Relaxed structures from a DFT study of gaseous SnEt2Cl2; name: dichlorodiethyltin

They can include metastable forms and fragments. An ion may have rearranged or come apart. Learned potentials proposed many of the starting structures.

The neutral form of SnEt2Cl2 (4 C, 2 Cl, 10 H and 1 Sn atoms, singlet), relaxed in ωB97X-D3(BJ):
17
pbc="F F F"
Sn 0.07 0.204 -0.057
C 2.733 -0.298 1.297
C 1.411 -1.02 1.03
H 3.228 -0.011 0.356
H 2.575 0.622 1.882
H 3.428 -0.94 1.861
H 0.908 -1.306 1.968
H 1.563 -1.942 0.446
C -2.575 0.767 -1.423
C -1.879 -0.36 -0.658
H -3.59 0.468 -1.731
H -2.015 1.039 -2.332
H -2.665 1.674 -0.805
H -1.784 -1.269 -1.272
H -2.435 -0.636 0.252
Cl 1.193 0.844 -1.995
Cl -0.165 2.163 1.181

The cation of SnEt2Cl2 (4 C, 2 Cl, 10 H and 1 Sn atoms, charge +1, doublet), relaxed in ωB97X-D3(BJ):
17
pbc="F F F"
Sn -0.236 -0.424 -1.071
C 0.591 -2.218 1.232
C -0.627 -1.945 0.356
H 0.858 -1.352 1.857
H 1.472 -2.504 0.639
H 0.362 -3.054 1.912
H -0.915 -2.807 -0.268
H -1.516 -1.617 0.915
C 0.134 2.698 -0.6
C -0.196 1.566 0.297
H 1.134 2.618 -1.052
H 0.152 3.602 0.051
H -0.631 2.881 -1.368
H -1.229 1.464 0.661
H 0.58 1.188 0.98
Cl 1.85 -0.295 -1.944
Cl -1.784 0.2 -2.6

The anion of SnEt2Cl2 (4 C, 2 Cl, 10 H and 1 Sn atoms, charge -1, doublet), relaxed in ωB97X-D3(BJ):
17
pbc="F F F"
Sn -0.535 1.534 -0.057
C 2.021 -0.143 -0.616
C 1.48 0.87 0.393
H 1.393 -1.049 -0.654
H 3.05 -0.469 -0.369
H 2.033 0.281 -1.632
H 1.43 0.452 1.412
H 2.127 1.762 0.442
C -1.526 -1.327 0.68
C -1.668 -0.278 -0.423
H -1.87 -0.931 1.648
H -2.103 -2.245 0.46
H -0.473 -1.628 0.817
H -1.303 -0.65 -1.395
H -2.724 0.006 -0.565
Cl -0.097 2.013 -2.55
Cl -1.236 1.803 2.408
